Relaxed crystal structures

LuTeI (Cmcm), relaxed in r2SCAN+rVV10:
{"group": "Cmcm", "cell": {"a": 4.214, "b": 18.308, "c": 6.002}, "sites": [["Lu", "4c", 0, 0.3109, 0.25], ["Te", "4c", 0, 0.6934, 0.25], ["I", "4c", 0, 0.9253, 0.25]]}

LuTeI (P3m1), relaxed in r2SCAN+rVV10:
{"group": "P3m1", "cell": {"a": 4.246, "c": 6.895}, "sites": [["Lu", "1a", 0, 0, 0], ["Te", "1c", "2/3", "1/3", 0.7702], ["I", "1b", "1/3", "2/3", 0.2791]]}
